Relaxed crystal structures

KGd2CuMo4O16 (C2/c), relaxed in r2SCAN:
{"group": "C2/c", "cell": {"a": 5.269, "b": 12.675, "c": 19.43, "beta": 93.37}, "sites": [["K", "4e", 0, 0.0318, 0.25], ["Gd", "8f", 0.0006, 0.1467, 0.4674], ["Cu", "4e", 0, 0.3117, 0.25], ["Mo", "8f", 0.0105, 0.2559, 0.6485], ["Mo", "8f", 0.018, 0.4388, 0.0929], ["O", "8f", 0.1051, 0.4099, 0.3277], ["O", "8f", 0.1259, 0.1372, 0.8283], ["O", "8f", 0.1584, 0.3327, 0.043], ["O", "8f", 0.1767, 0.2385, 0.5685], ["O", "8f", 0.226, 0.4528, 0.6026], ["O", "8f", 0.2322, 0.2933, 0.715], ["O", "8f", 0.2431, 0.0197, 0.5385], ["O", "8f", 0.2442, 0.3473, 0.8671]]}

Cu3Mo2O9 (Pnma), relaxed in r2SCAN:
{"group": "Pnma", "cell": {"a": 7.619, "b": 6.838, "c": 14.649}, "sites": [["Cu", "4a", 0, 0, 0], ["Cu", "4c", 0.1636, 0.75, 0.1428], ["Cu", "4c", 0.2078, 0.25, 0.4359], ["Mo", "4c", 0.2658, 0.25, 0.1685], ["Mo", "4c", 0.1588, 0.75, 0.3867], ["O", "4c", 0.089, 0.75, 0.0166], ["O", "8d", 0.1418, 0.0365, 0.1367], ["O", "4c", 0.303, 0.25, 0.2843], ["O", "4c", 0.4711, 0.25, 0.1107], ["O", "8d", 0.2477, 0.0356, 0.9387], ["O", "4c", 0.291, 0.25, 0.7699], ["O", "4c", 0.5657, 0.25, 0.9025]]}

KCuMo2O8 (C2/m), relaxed in r2SCAN:
{"group": "C2/m", "cell": {"a": 9.65, "b": 5.566, "c": 7.507, "beta": 93.4}, "sites": [["K", "2a", 0, 0, 0], ["Cu", "2c", 0, 0, 0.5], ["Mo", "4i", 0.3668, 0, 0.3077], ["O", "4i", 0.2431, 0, 0.4624], ["O", "4i", 0.2897, 0, 0.0952], ["O", "8j", 0.0228, 0.2321, 0.6732]]}

K8Cu2Mo3O16 (P1), relaxed in r2SCAN:
{"group": "P1", "cell": {"a": 8.42, "b": 5.476, "c": 12.171, "alpha": 87.21, "beta": 101.21, "gamma": 93.73}, "sites": [["Cu", "1a", 0.262, 0.25, 0.374], ["Cu", "1a", 0.2711, 0.7496, 0.3739], ["O", "1a", 0.2313, -0.0152, 0.4662], ["O", "1a", 0.2053, 0.4864, 0.4567], ["O", "1a", 0.3324, 0.0185, 0.2945], ["O", "1a", 0.3102, 0.5104, 0.2857], ["K", "1a", 0.6155, 0.1601, 0.4539], ["K", "1a", 0.2302, 0.2627, 0.0943], ["K", "1a", 1.1206, 0.1976, 0.6463], ["K", "1a", 0.6141, 0.2634, 0.8823], ["K", "1a", 0.3878, 0.7, 0.6308], ["K", "1a", 0.9303, 0.7464, 0.4083], ["K", "1a", 0.509, 0.7856, 0.1834], ["K", "1a", 0.8997, 0.7772, 0.995], ["Mo", "1a", 0.7716, 0.3128, 0.1723], ["O", "1a", 0.5646, 0.2722, 0.1105], ["O", "1a", 0.8887, 0.2366, 1.0722], ["O", "1a", 0.8132, 0.6257, 0.1991], ["O", "1a", 0.8049, 1.1438, 0.3019], ["Mo", "1a", 0.805, 0.5901, 0.657], ["O", "1a", 1.0021, 0.7086, 0.6484], ["O", "1a", 0.6676, 0.684, 0.5331], ["O", "1a", 0.7375, 0.6702, 0.7786], ["O", "1a", 0.8035, 0.2673, 0.6553], ["Mo", "1a", 0.3597, 0.7572, 0.8982], ["O", "1a", 0.5622, 0.7749, 0.9723], ["O", "1a", 0.2276, 0.7943, -0.0058], ["O", "1a", 0.3485, 0.984, 0.7894], ["O", "1a", 0.3205, 0.4733, 0.8337]]}

K2GdCuMo2O10 (P-1), relaxed in r2SCAN:
{"group": "P-1", "cell": {"a": 5.314, "b": 6.866, "c": 14.84, "alpha": 100.5, "beta": 90.48, "gamma": 66.95}, "sites": [["Cu", "1b", 0, 0, 0.5], ["Cu", "1f", 0.5, 0, 0.5], ["Gd", "2i", 0.131, 0.7232, 0.043], ["Mo", "2i", 0.6835, 0.6064, 0.1999], ["Mo", "2i", 0.41, 0.1783, 0.1216], ["O", "2i", 0.2195, 0.2867, 0.2251], ["O", "2i", 0.6464, 0.394, 0.2381], ["O", "2i", 0.4727, 0.3641, 0.059], ["O", "2i", 0.9086, 0.5185, 0.0923], ["O", "2i", 0.7251, 0.972, 0.1368], ["O", "2i", 0.7969, 0.74, 0.2899], ["O", "2i", 0.2098, 0.0594, 0.0489], ["O", "2i", 0.3447, 0.7766, 0.1762], ["K", "2i", 0.9603, 0.0669, 0.3048], ["K", "2i", 0.2471, 0.4856, 0.4073], ["O", "2i", 0.6598, 0.1809, 0.4797], ["O", "2i", 0.1632, 0.1669, 0.4682]]}

K2GdCuMo2O10 (P-1), relaxed in HSE06:
{"group": "P-1", "cell": {"a": 5.333, "b": 6.918, "c": 14.971, "alpha": 100.21, "beta": 90.73, "gamma": 67.04}, "sites": [["Cu", "1b", 0, 0, 0.5], ["Cu", "1f", 0.5, 0, 0.5], ["Gd", "2i", 0.1324, 0.7213, 0.0424], ["Mo", "2i", 0.6882, 0.6086, 0.198], ["Mo", "2i", 0.4151, 0.1743, 0.119], ["O", "2i", 0.242, 0.2807, 0.2224], ["O", "2i", 0.6645, 0.3996, 0.2389], ["O", "2i", 0.4755, 0.3603, 0.0587], ["O", "2i", 0.9089, 0.5197, 0.0918], ["O", "2i", 0.7284, 0.9722, 0.133], ["O", "2i", 0.8022, 0.7442, 0.2842], ["O", "2i", 0.2089, 0.061, 0.0498], ["O", "2i", 0.3502, 0.7707, 0.1737], ["K", "2i", 0.9694, 0.0668, 0.3032], ["K", "2i", 0.2511, 0.4833, 0.4088], ["O", "2i", 0.6616, 0.177, 0.4791], ["O", "2i", 0.1639, 0.1649, 0.469]]}

K3Gd2Cu2Mo4O20 (P1), relaxed in r2SCAN:
{"group": "P1", "cell": {"a": 5.291, "b": 6.906, "c": 14.879, "alpha": 104.17, "beta": 89.27, "gamma": 67.36}, "sites": [["Cu", "1a", 0, 0, 0.5], ["Cu", "1a", 0.5044, -0.0092, 0.497], ["Gd", "1a", 0.1834, 0.6343, 0.0375], ["Gd", "1a", 0.9361, 0.1722, 0.9518], ["Mo", "1a", 0.7136, 0.5547, 0.2013], ["Mo", "1a", 0.4112, 0.268, 0.7948], ["Mo", "1a", 0.4527, 0.1018, 0.1186], ["Mo", "1a", 0.6633, 0.7024, 0.8719], ["O", "1a", 0.2538, 0.2294, 0.2256], ["O", "1a", 0.8767, 0.5783, 0.7691], ["O", "1a", 0.6695, 0.3572, 0.2447], ["O", "1a", 0.4389, 0.4885, 0.766], ["O", "1a", 0.5269, 0.2777, 0.0585], ["O", "1a", 0.5991, 0.5317, 0.9405], ["O", "1a", 0.9579, 0.4403, 0.0933], ["O", "1a", 0.1711, 0.3643, 0.9044], ["O", "1a", 0.7661, 0.9021, 0.1348], ["O", "1a", 0.3563, -0.0886, 0.8571], ["O", "1a", 0.8112, 0.7103, 0.2928], ["O", "1a", 0.3202, 0.1199, 0.7005], ["O", "1a", 0.2573, -0.0269, 0.0465], ["O", "1a", 0.8544, 0.8359, 0.9464], ["O", "1a", 0.38, 0.7128, 0.1747], ["O", "1a", 0.7499, 0.1033, 0.8164], ["K", "1a", 0.9779, 0.0271, 0.2965], ["K", "1a", 0.1505, 0.7804, 0.6818], ["K", "1a", 0.2471, 0.4646, 0.4039], ["O", "1a", 0.6649, 0.1656, 0.4775], ["O", "1a", 0.3373, 0.8161, 0.5116], ["O", "1a", 0.1802, 0.1442, 0.4624], ["O", "1a", 0.833, 0.8402, 0.5302]]}

K7Gd4Cu4Mo8O40 (P1), relaxed in r2SCAN:
{"group": "P1", "cell": {"a": 10.608, "b": 6.89, "c": 14.91, "alpha": 101.67, "beta": 89.96, "gamma": 67.24}, "sites": [["Cu", "1a", 0, 0, 0.5], ["Cu", "1a", 0.2509, -0.0051, 0.5023], ["Cu", "1a", 0.4973, 0.0055, 0.5038], ["Cu", "1a", 0.7485, 0.0026, 0.4989], ["Gd", "1a", 0.075, 0.6956, 0.0437], ["Gd", "1a", 0.5759, 0.6975, 0.0471], ["Gd", "1a", 0.4468, 0.245, 0.9599], ["Gd", "1a", 0.9478, 0.2461, 0.9612], ["Mo", "1a", 0.347, 0.5912, 0.2036], ["Mo", "1a", 0.8484, 0.5922, 0.2048], ["Mo", "1a", 0.1777, 0.3464, 0.8012], ["Mo", "1a", 0.6746, 0.3627, 0.8065], ["Mo", "1a", 0.2136, 0.1574, 0.1255], ["Mo", "1a", 0.7132, 0.155, 0.125], ["Mo", "1a", 0.3096, 0.7874, 0.8822], ["Mo", "1a", 0.8069, 0.7858, 0.8826], ["O", "1a", 0.1162, 0.2714, 0.2296], ["O", "1a", 0.6178, 0.2691, 0.2296], ["O", "1a", 0.4056, 0.6756, 0.7779], ["O", "1a", 0.9071, 0.6701, 0.7809], ["O", "1a", 0.3284, 0.3812, 0.2416], ["O", "1a", 0.8288, 0.3857, 0.2452], ["O", "1a", 0.1936, 0.5539, 0.7587], ["O", "1a", 0.6871, 0.5885, 0.7802], ["O", "1a", 0.2465, 0.3376, 0.0624], ["O", "1a", 0.7469, 0.3382, 0.0644], ["O", "1a", 0.276, 0.6038, 0.9431], ["O", "1a", 0.7783, 0.6074, 0.9503], ["O", "1a", 0.4636, 0.4959, 0.0969], ["O", "1a", 0.9644, 0.4954, 0.0976], ["O", "1a", 0.063, 0.4414, 0.9101], ["O", "1a", 0.5584, 0.4485, 0.9132], ["O", "1a", 0.3702, 0.9526, 0.1408], ["O", "1a", 0.8705, 0.9508, 0.1398], ["O", "1a", 0.1517, -0.0119, 0.8675], ["O", "1a", 0.6536, -0.0008, 0.8674], ["O", "1a", 0.4001, 0.7317, 0.2944], ["O", "1a", 0.9022, 0.7329, 0.295], ["O", "1a", 0.1291, 0.1938, 0.7139], ["O", "1a", 0.6229, 0.2317, 0.712], ["O", "1a", 0.115, 0.0338, 0.0534], ["O", "1a", 0.6128, 0.0347, 0.0533], ["O", "1a", 0.4086, 0.9093, 0.9551], ["O", "1a", 0.9073, 0.9094, 0.9544], ["O", "1a", 0.179, 0.7551, 0.178], ["O", "1a", 0.6796, 0.7581, 0.1809], ["O", "1a", 0.3475, 0.1844, 0.8262], ["O", "1a", 0.8439, 0.1952, 0.8284], ["K", "1a", 0.4812, 0.0583, 0.3051], ["K", "1a", 0.9859, 0.0513, 0.3007], ["K", "1a", 0.0218, 0.8856, 0.6967], ["K", "1a", 0.5561, 0.8874, 0.6963], ["K", "1a", 0.1055, 0.4836, 0.4144], ["K", "1a", 0.6357, 0.4809, 0.4093], ["K", "1a", 0.3729, 0.5176, 0.6004], ["O", "1a", 0.3279, 0.1782, 0.4835], ["O", "1a", 0.8341, 0.1659, 0.4713], ["O", "1a", 0.1673, 0.8207, 0.5233], ["O", "1a", 0.6665, 0.8301, 0.5204], ["O", "1a", 0.0904, 0.1443, 0.4618], ["O", "1a", 0.5797, 0.1692, 0.4705], ["O", "1a", 0.4169, 0.8399, 0.5374], ["O", "1a", 0.9134, 0.8445, 0.5323]]}

K7Gd4Cu4Mo8O40 (P1), relaxed in r2SCAN:
{"group": "P1", "cell": {"a": 10.61, "b": 6.88, "c": 14.719, "alpha": 100.14, "beta": 90.34, "gamma": 66.82}, "sites": [["Cu", "1a", 0, 0, 0.5], ["Cu", "1a", 0.2506, -0.0019, 0.5], ["Cu", "1a", 0.5012, -0.0032, 0.5022], ["Cu", "1a", 0.7508, -0.003, 0.4976], ["Gd", "1a", 0.067, 0.7169, 0.039], ["Gd", "1a", 0.5683, 0.7184, 0.0421], ["Gd", "1a", 0.4373, 0.2716, 0.9515], ["Gd", "1a", 0.9364, 0.274, 0.9555], ["Mo", "1a", 0.3437, 0.6031, 0.2003], ["Mo", "1a", 0.8459, 0.6058, 0.2023], ["Mo", "1a", 0.16, 0.3833, 0.7947], ["Mo", "1a", 0.6607, 0.4072, 0.7988], ["Mo", "1a", 0.2079, 0.1728, 0.1207], ["Mo", "1a", 0.7065, 0.1707, 0.12], ["Mo", "1a", 0.2986, 0.8209, 0.8788], ["Mo", "1a", 0.7958, 0.818, 0.875], ["O", "1a", 0.1131, 0.281, 0.2257], ["O", "1a", 0.6148, 0.2776, 0.2259], ["O", "1a", 0.3943, 0.7059, 0.776], ["O", "1a", 0.8968, 0.7117, 0.7723], ["O", "1a", 0.3255, 0.3936, 0.2418], ["O", "1a", 0.8256, 0.4002, 0.2453], ["O", "1a", 0.1824, 0.5894, 0.7533], ["O", "1a", 0.6771, 0.6298, 0.7688], ["O", "1a", 0.24, 0.359, 0.0591], ["O", "1a", 0.7397, 0.3593, 0.0606], ["O", "1a", 0.2661, 0.6325, 0.9397], ["O", "1a", 0.7662, 0.6373, 0.9435], ["O", "1a", 0.4575, 0.5125, 0.0931], ["O", "1a", 0.958, 0.5129, 0.0936], ["O", "1a", 0.0485, 0.4756, 0.9049], ["O", "1a", 0.5483, 0.4809, 0.9076], ["O", "1a", 0.3654, 0.9674, 0.138], ["O", "1a", 0.8658, 0.9669, 0.1357], ["O", "1a", 0.1385, 0.0212, 0.8611], ["O", "1a", 0.6439, 0.035, 0.8621], ["O", "1a", 0.3989, 0.7393, 0.2912], ["O", "1a", 0.9024, 0.7429, 0.292], ["O", "1a", 0.1017, 0.2493, 0.7049], ["O", "1a", 0.6123, 0.2793, 0.7028], ["O", "1a", 0.1081, 0.0542, 0.0481], ["O", "1a", 0.6045, 0.0561, 0.0484], ["O", "1a", 0.398, 0.9396, 0.9525], ["O", "1a", 0.8966, 0.9368, 0.9486], ["O", "1a", 0.1742, 0.7701, 0.175], ["O", "1a", 0.6764, 0.7736, 0.1771], ["O", "1a", 0.3267, 0.2153, 0.8222], ["O", "1a", 0.8316, 0.2355, 0.8214], ["K", "1a", 0.483, 0.0594, 0.3018], ["K", "1a", 0.9851, 0.0611, 0.2999], ["K", "1a", 0.0203, 0.93, 0.6985], ["K", "1a", 0.8525, 0.533, 0.6047], ["K", "1a", 0.1242, 0.4836, 0.4038], ["K", "1a", 0.6238, 0.4812, 0.3994], ["K", "1a", 0.3871, 0.5139, 0.6047], ["O", "1a", 0.3303, 0.181, 0.4856], ["O", "1a", 0.8289, 0.1815, 0.4824], ["O", "1a", 0.1709, 0.8166, 0.5167], ["O", "1a", 0.6745, 0.8088, 0.5078], ["O", "1a", 0.0819, 0.168, 0.4713], ["O", "1a", 0.5803, 0.1676, 0.472], ["O", "1a", 0.42, 0.8231, 0.5232], ["O", "1a", 0.9194, 0.8293, 0.5276]]}

K7Gd4Cu4Mo8O40 (P1), relaxed in r2SCAN:
{"group": "P1", "cell": {"a": 5.303, "b": 13.785, "c": 14.94, "alpha": 101.15, "beta": 90.06, "gamma": 67.28}, "sites": [["Cu", "1a", 0, 0, 0.5], ["Cu", "1a", 0.5011, -0.001, 0.4997], ["Cu", "1a", 0.0296, 0.4806, 0.5013], ["Cu", "1a", 0.5329, 0.4774, 0.4992], ["Gd", "1a", 0.1606, 0.3421, 0.0443], ["Gd", "1a", 0.1544, 0.8447, 0.0481], ["Gd", "1a", 0.8996, 0.1168, 0.956], ["Gd", "1a", 0.8994, 0.621, 0.9674], ["Mo", "1a", 0.7096, 0.2858, 0.2008], ["Mo", "1a", 0.7003, 0.7926, 0.2078], ["Mo", "1a", 0.3507, 0.1725, 0.7999], ["Mo", "1a", 0.3578, 0.678, 0.8114], ["Mo", "1a", 0.4328, 0.0727, 0.1226], ["Mo", "1a", 0.4373, 0.5713, 0.1282], ["Mo", "1a", 0.6227, 0.3921, 0.8838], ["Mo", "1a", 0.6173, 0.889, 0.8838], ["O", "1a", 0.2358, 0.1302, 0.2255], ["O", "1a", 0.2537, 0.6254, 0.2332], ["O", "1a", 0.8059, 0.34, 0.7786], ["O", "1a", 0.8247, 0.8304, 0.7845], ["O", "1a", 0.6663, 0.1814, 0.2389], ["O", "1a", 0.6683, 0.6885, 0.2489], ["O", "1a", 0.3817, 0.2774, 0.759], ["O", "1a", 0.3841, 0.7903, 0.7832], ["O", "1a", 0.4996, 0.1635, 0.0601], ["O", "1a", 0.5017, 0.6641, 0.0682], ["O", "1a", 0.5567, 0.2979, 0.9422], ["O", "1a", 0.5614, 0.8005, 0.9532], ["O", "1a", 0.9334, 0.2417, 0.0929], ["O", "1a", 0.9377, 0.743, 0.1027], ["O", "1a", 0.1222, 0.2209, 0.9077], ["O", "1a", 0.1295, 0.7177, 0.9182], ["O", "1a", 0.7546, 0.4689, 0.1409], ["O", "1a", 0.7436, 0.9706, 0.1401], ["O", "1a", 0.311, -0.0049, 0.8669], ["O", "1a", 0.3063, 0.4934, 0.8707], ["O", "1a", 0.8209, 0.353, 0.2915], ["O", "1a", 0.8041, 0.8648, 0.2969], ["O", "1a", 0.2339, 0.1039, 0.712], ["O", "1a", 0.268, 0.6081, 0.718], ["O", "1a", 0.2317, 0.0127, 0.0518], ["O", "1a", 0.2367, 0.5115, 0.056], ["O", "1a", 0.8231, 0.451, 0.9566], ["O", "1a", 0.8175, 0.9512, 0.9553], ["O", "1a", 0.3723, 0.3699, 0.1779], ["O", "1a", 0.3632, 0.8734, 0.1809], ["O", "1a", 0.6914, 0.0903, 0.8227], ["O", "1a", 0.6962, 0.5947, 0.835], ["K", "1a", 0.9814, 0.0209, 0.3028], ["K", "1a", 0.9779, 0.5181, 0.3018], ["K", "1a", 0.0697, 0.4545, 0.7046], ["K", "1a", 0.0895, 0.9281, 0.6914], ["K", "1a", 0.2653, 0.2322, 0.4013], ["K", "1a", 0.2554, 0.7295, 0.4248], ["K", "1a", 0.7704, 0.2468, 0.6052], ["O", "1a", 0.6611, 0.0891, 0.4815], ["O", "1a", 0.699, 0.5596, 0.4692], ["O", "1a", 0.3621, 0.3958, 0.5294], ["O", "1a", 0.3376, 0.9102, 0.5161], ["O", "1a", 0.1668, 0.0825, 0.47], ["O", "1a", 0.2096, 0.5509, 0.4584], ["O", "1a", 0.86, 0.4032, 0.5393], ["O", "1a", 0.8351, 0.918, 0.5296]]}
